Relaxed structures from a DFT study of a Si dangling bond (backed by three Si) near the interface of SiO2 on Si(001) (model 3)

They can include metastable forms and reference structures, such as a clean host or a free molecule. Learned potentials proposed many of the starting structures, and made any amorphous part.

A reaction's end (H7O69Si133, charge +1), relaxed in HSE06:
209
Lattice="10.8886 0 0 0 10.8886 0 0.5359 0.1607 30.0152" pbc="T T T"
O 2.799 8.201 0.164
O 8.318 2.718 0.269
Si 4.414 4.122 0.624
Si 1.656 7.095 0.61
Si 3.855 9.368 0.634
Si 1.278 1.311 0.72
Si 7.756 7.29 0.683
Si 7.244 1.575 0.769
Si 9.225 9.175 0.76
Si 9.448 3.762 0.853
H 6.181 7.548 0.942
Si 2.817 5.402 1.846
Si 2.794 0.068 1.997
Si 0.118 8.201 1.999
Si 5.671 2.773 2.054
Si 8.371 5.479 2.055
Si 5.382 8.322 2.128
Si 8.306 10.869 2.101
Si 0.045 2.612 2.197
Si 4.239 1.383 3.338
Si 1.502 4.075 3.334
Si 4.166 6.709 3.333
Si 6.961 4.146 3.429
Si 9.752 6.789 3.421
Si 1.46 9.573 3.377
Si 6.909 9.556 3.433
Si 9.637 1.266 3.545
Si 2.866 2.728 4.708
Si 8.304 8.141 4.728
Si 2.838 8.159 4.681
Si 8.294 2.733 4.779
Si 0.189 5.418 4.764
Si 5.561 5.455 4.765
Si 0.145 10.843 4.843
Si 5.538 10.913 4.766
Si 1.509 1.372 6.107
Si 6.92 1.378 6.12
Si 4.207 4.079 6.103
Si 9.688 4.069 6.114
Si 1.522 6.803 6.103
Si 6.933 6.815 6.11
Si 4.186 9.512 6.083
Si 9.637 9.491 6.138
Si 8.305 5.431 7.444
Si 0.143 2.71 7.479
Si 5.565 2.731 7.468
Si 2.87 5.449 7.473
Si 11.02 8.136 7.46
Si 5.564 8.181 7.457
Si 2.844 10.88 7.452
Si 8.287 10.893 7.469
Si 4.201 1.365 8.797
Si 9.655 1.355 8.839
Si 1.505 4.075 8.821
Si 6.947 4.082 8.819
Si 4.225 6.814 8.838
Si 9.666 6.776 8.809
Si 1.478 9.518 8.81
Si 6.912 9.546 8.823
Si 8.287 8.146 10.126
Si 2.872 2.721 10.175
Si 8.29 2.724 10.198
Si 5.6 5.446 10.179
Si 11.026 5.418 10.166
Si 2.841 8.178 10.182
Si 5.546 10.925 10.165
Si 11.019 10.87 10.181
Si 1.516 1.347 11.518
Si 4.246 4.082 11.537
Si 9.674 4.083 11.548
Si 1.499 6.768 11.522
Si 6.961 6.808 11.535
Si 9.624 9.489 11.492
Si 4.187 9.582 11.526
Si 6.876 1.393 11.55
Si 10.957 8.084 12.829
Si 5.576 8.215 12.811
Si 8.212 10.833 12.804
Si 11.056 2.702 12.855
Si 2.909 5.445 12.887
Si 8.319 5.448 12.917
Si 2.848 10.919 12.947
Si 5.561 2.77 12.985
Si 9.596 1.308 14.057
Si 1.429 9.432 14.125
Si 1.56 4.049 14.215
Si 4.278 6.885 14.199
Si 6.882 9.517 14.248
Si 6.963 4.158 14.337
Si 9.656 6.79 14.323
Si 4.199 1.405 14.375
Si 10.876 10.748 15.377
Si 8.376 2.672 15.511
Si 2.815 8.17 15.511
Si 11.101 5.388 15.568
Si 5.761 5.757 15.645
Si 8.248 8.184 15.633
Si 3.037 2.969 15.747
Si 5.579 10.897 15.664
O 1.05 0.876 16.096
Si 10.105 3.648 16.755
Si 7.263 1.151 16.908
Si 4.21 4.624 16.854
Si 1.785 6.557 16.874
Si 4.003 9.627 16.878
Si 9.391 9.751 16.887
Si 0.811 2.01 17.227
O 2.326 2.602 17.23
Si 6.904 7.127 17.253
O 3.006 5.603 17.403
O 8.34 10.905 17.409
H 3.09 10.562 17.588
O 5.012 4.005 18.123
H 9.691 4.042 18.112
O 6.747 2.003 18.197
O 1.058 7.201 18.176
O 9.983 8.985 18.206
Si 5.371 8.537 18.381
O 11.176 1.239 18.546
Si 6.303 3.404 18.87
O 7.546 4.453 18.896
O 9.549 6.438 18.941
Si 10.609 7.673 18.933
Si 7.979 6.014 19.123
O 5.976 9.818 19.23
O 4.769 7.516 19.525
Si 10.909 1.238 20.134
O 5.831 3.116 20.37
O 11.042 8.127 20.421
O 9.323 1.175 20.508
O 0.659 2.598 20.688
O 7.715 6.308 20.712
Si 5.647 10.395 20.714
O 0.694 10.771 20.725
O 4.665 0.783 20.753
O 3.249 2.946 21.021
Si 4.565 7.665 21.13
Si 4.713 2.331 21.223
O 1.591 4.953 21.417
Si 10.933 9.433 21.366
O 7.037 10.873 21.358
O 3.045 7.249 21.477
O 4.914 9.199 21.531
Si 8.592 0.234 21.616
Si 1.778 3.334 21.575
O 9.355 9.699 21.624
O 5.529 6.694 21.979
Si 7.017 6.108 22.163
Si 2.333 6.069 22.317
O 6.974 4.554 22.636
O 5.218 2.508 22.753
O 0.786 9.164 22.766
O 8.74 0.927 23.06
O 1.521 2.814 23.079
O 3.475 5.249 23.12
O 7.739 6.949 23.349
O 1.353 6.701 23.428
Si 6.202 3.487 23.586
H 1.972 3.231 23.815
Si 0.674 8.07 23.94
O 10.035 7.752 24.27
O 7.212 2.557 24.433
Si 8.089 1.202 24.497
Si 3.927 5.111 24.648
O 5.33 4.329 24.663
Si 8.596 7.22 24.689
O 7.183 10.811 24.952
O 2.748 4.221 25.329
O 4.072 6.559 25.334
O 1.371 8.635 25.268
O 9.319 1.44 25.522
O 8.742 5.824 25.519
O 7.955 8.362 25.657
O 5.444 8.821 25.741
Si 6.887 9.549 25.924
H 2.861 10.599 25.85
O 0.763 2.693 26.16
Si 4.546 7.65 26.423
Si 2.163 9.44 26.414
Si 10.16 2.239 26.627
Si 2.038 3.568 26.615
O 9.365 3.613 26.987
Si 8.976 5.188 26.981
O 3.248 8.391 27.05
O 3.121 2.619 27.346
O 5.314 4.129 27.432
O 6.923 10.158 27.441
O 5.39 6.821 27.548
O 1.122 9.973 27.544
O 1.627 4.763 27.614
O 10.179 6.019 27.716
O 5.356 1.422 27.777
O 7.608 5.368 27.821
O 10.361 1.197 27.864
Si 4.57 2.81 28.02
Si 6.026 5.434 28.091
Si 6.161 0.216 28.502
Si 11.054 10.788 28.548
Si 0.576 5.517 28.566
O 9.959 9.762 29.192
O 1.367 6.717 29.311
H 8.005 7.177 29.275
O 5.136 10.171 29.355
O 7.222 0.92 29.492
O 4.415 3.124 29.605
O 10.909 4.463 29.651
O 5.787 5.359 29.708
H 2.376 2.422 29.777
O 0.976 0.365 29.868

A reaction's end (H7O69Si133, charge +1), relaxed in HSE06:
209
Lattice="10.8886 0 0 0 10.8886 0 0.5359 0.1607 30.0152" pbc="T T T"
O 2.836 8.182 0.165
O 8.327 2.712 0.253
Si 4.414 4.13 0.627
Si 1.683 7.09 0.614
Si 3.927 9.325 0.628
Si 1.293 1.256 0.708
Si 7.253 1.57 0.769
Si 9.47 3.745 0.825
Si 9.241 9.181 0.793
Si 7.559 7.461 1.103
Si 2.839 5.414 1.861
Si 2.832 0.025 1.984
Si 5.675 2.772 2.045
Si 8.371 5.453 2.031
Si 0.139 8.202 1.996
Si 5.536 8.231 2.001
Si 8.311 10.879 2.12
Si 0.076 2.606 2.177
Si 4.234 1.387 3.328
Si 1.505 4.087 3.326
Si 4.217 6.746 3.301
Si 6.969 4.139 3.427
Si 9.738 6.807 3.402
Si 1.479 9.568 3.379
Si 6.868 9.578 3.432
Si 9.655 1.28 3.538
Si 2.867 2.738 4.699
Si 5.568 5.466 4.748
Si 2.863 8.152 4.665
Si 8.293 8.172 4.714
Si 5.533 0.047 4.775
Si 8.305 2.735 4.778
Si 0.179 5.424 4.75
Si 0.159 10.85 4.833
Si 1.516 1.381 6.102
Si 6.924 1.389 6.121
Si 4.215 4.09 6.09
Si 9.688 4.078 6.112
Si 1.527 6.812 6.082
Si 6.939 6.823 6.097
Si 4.187 9.519 6.078
Si 9.645 9.502 6.126
Si 8.309 5.445 7.438
Si 0.139 8.144 7.446
Si 5.57 8.188 7.447
Si 2.849 10.888 7.449
Si 0.149 2.718 7.472
Si 5.571 2.747 7.462
Si 2.869 5.455 7.457
Si 8.293 10.899 7.461
Si 4.208 1.374 8.79
Si 9.659 1.363 8.832
Si 1.511 4.083 8.813
Si 6.951 4.095 8.814
Si 4.226 6.822 8.826
Si 9.675 6.787 8.801
Si 1.48 9.526 8.802
Si 6.918 9.551 8.816
Si 8.293 8.154 10.12
Si 2.877 2.728 10.169
Si 8.294 2.733 10.191
Si 11.031 5.427 10.158
Si 5.601 5.456 10.171
Si 2.845 8.186 10.174
Si 5.552 10.933 10.157
Si 11.022 10.878 10.175
Si 1.52 1.355 11.511
Si 6.88 1.401 11.544
Si 4.249 4.09 11.531
Si 9.678 4.091 11.54
Si 1.504 6.776 11.515
Si 6.964 6.817 11.527
Si 9.628 9.498 11.487
Si 4.192 9.591 11.518
Si 11.06 2.711 12.848
Si 10.962 8.092 12.823
Si 5.58 8.223 12.804
Si 8.217 10.842 12.799
Si 2.912 5.453 12.882
Si 8.322 5.456 12.91
Si 2.852 10.927 12.94
Si 5.564 2.777 12.979
Si 9.601 1.316 14.052
Si 1.433 9.44 14.12
Si 1.563 4.057 14.21
Si 4.282 6.895 14.193
Si 6.885 9.525 14.242
Si 6.968 4.166 14.331
Si 9.66 6.797 14.317
Si 4.201 1.413 14.37
Si 10.879 10.754 15.372
Si 8.379 2.68 15.506
Si 2.819 8.178 15.508
Si 11.104 5.395 15.563
Si 5.763 5.764 15.639
Si 8.251 8.19 15.628
Si 3.038 2.975 15.743
Si 5.583 10.905 15.658
O 1.052 0.88 16.098
Si 10.108 3.655 16.751
Si 4.211 4.632 16.847
Si 7.266 1.158 16.902
Si 1.787 6.564 16.87
Si 4.008 9.635 16.874
Si 9.393 9.758 16.881
Si 0.813 2.015 17.226
O 2.328 2.608 17.227
Si 6.907 7.132 17.248
O 3.009 5.612 17.399
O 8.343 10.912 17.404
H 3.096 10.57 17.587
O 5.015 4.013 18.117
H 9.693 4.05 18.108
O 6.75 2.009 18.193
O 1.059 7.206 18.174
O 9.985 8.991 18.201
Si 5.377 8.544 18.377
O 11.178 1.245 18.547
Si 6.304 3.41 18.865
O 7.547 4.458 18.895
O 9.55 6.445 18.941
Si 10.61 7.68 18.929
Si 7.98 6.02 19.121
O 5.984 9.823 19.23
O 4.774 7.524 19.522
Si 10.905 1.246 20.133
O 5.827 3.123 20.364
O 11.041 8.134 20.419
O 9.319 1.183 20.507
O 4.659 0.789 20.741
O 0.652 2.607 20.688
O 7.716 6.311 20.713
Si 5.647 10.404 20.709
O 0.686 10.779 20.731
O 3.244 2.953 21.015
Si 4.567 7.675 21.126
Si 4.708 2.336 21.213
O 1.59 4.962 21.411
Si 10.923 9.438 21.365
O 7.03 10.891 21.362
O 3.046 7.259 21.471
O 4.913 9.208 21.529
Si 8.588 0.242 21.614
Si 1.774 3.342 21.57
O 9.343 9.703 21.616
O 5.531 6.706 21.979
Si 7.015 6.109 22.161
Si 2.333 6.078 22.309
O 6.965 4.556 22.634
O 5.21 2.509 22.745
O 0.763 9.167 22.772
O 8.745 0.928 23.063
O 1.518 2.825 23.076
O 3.477 5.26 23.111
O 1.355 6.708 23.423
O 7.74 6.94 23.355
Si 6.192 3.486 23.58
H 1.972 3.245 23.81
Si 0.669 8.069 23.943
O 10.036 7.731 24.289
O 7.204 2.556 24.427
Si 8.088 1.207 24.496
Si 3.919 5.111 24.639
O 5.319 4.324 24.66
Si 8.591 7.21 24.696
O 7.184 10.811 24.949
O 2.731 4.221 25.308
O 4.068 6.552 25.339
O 1.369 8.637 25.268
O 9.309 1.454 25.53
O 8.721 5.816 25.54
O 7.948 8.357 25.66
O 5.438 8.825 25.74
Si 6.884 9.55 25.919
H 2.835 10.608 25.89
O 0.754 2.694 26.193
Si 4.541 7.65 26.421
Si 2.146 9.432 26.431
Si 10.148 2.235 26.65
Si 2.04 3.574 26.609
O 9.351 3.613 27.015
Si 8.983 5.193 27.001
O 3.243 8.384 27.052
O 3.143 2.638 27.324
O 5.361 4.125 27.424
O 6.933 10.154 27.439
O 5.404 6.825 27.541
O 1.643 4.783 27.597
O 1.09 9.938 27.562
O 10.191 6.031 27.72
O 5.375 1.434 27.771
O 10.34 1.17 27.872
O 7.636 5.426 27.884
Si 4.586 2.82 28.013
Si 6.032 5.439 28.096
Si 6.168 0.219 28.497
Si 0.597 5.525 28.562
Si 11.018 10.754 28.563
O 9.917 9.72 29.203
O 1.387 6.716 29.314
H 7.932 7.014 29.292
H 7.678 7.759 29.295
O 5.129 10.175 29.324
O 7.231 0.91 29.492
O 4.405 3.15 29.591
O 10.926 4.45 29.623
H 2.386 2.325 29.721
O 5.788 5.373 29.708
O 0.927 0.324 29.895
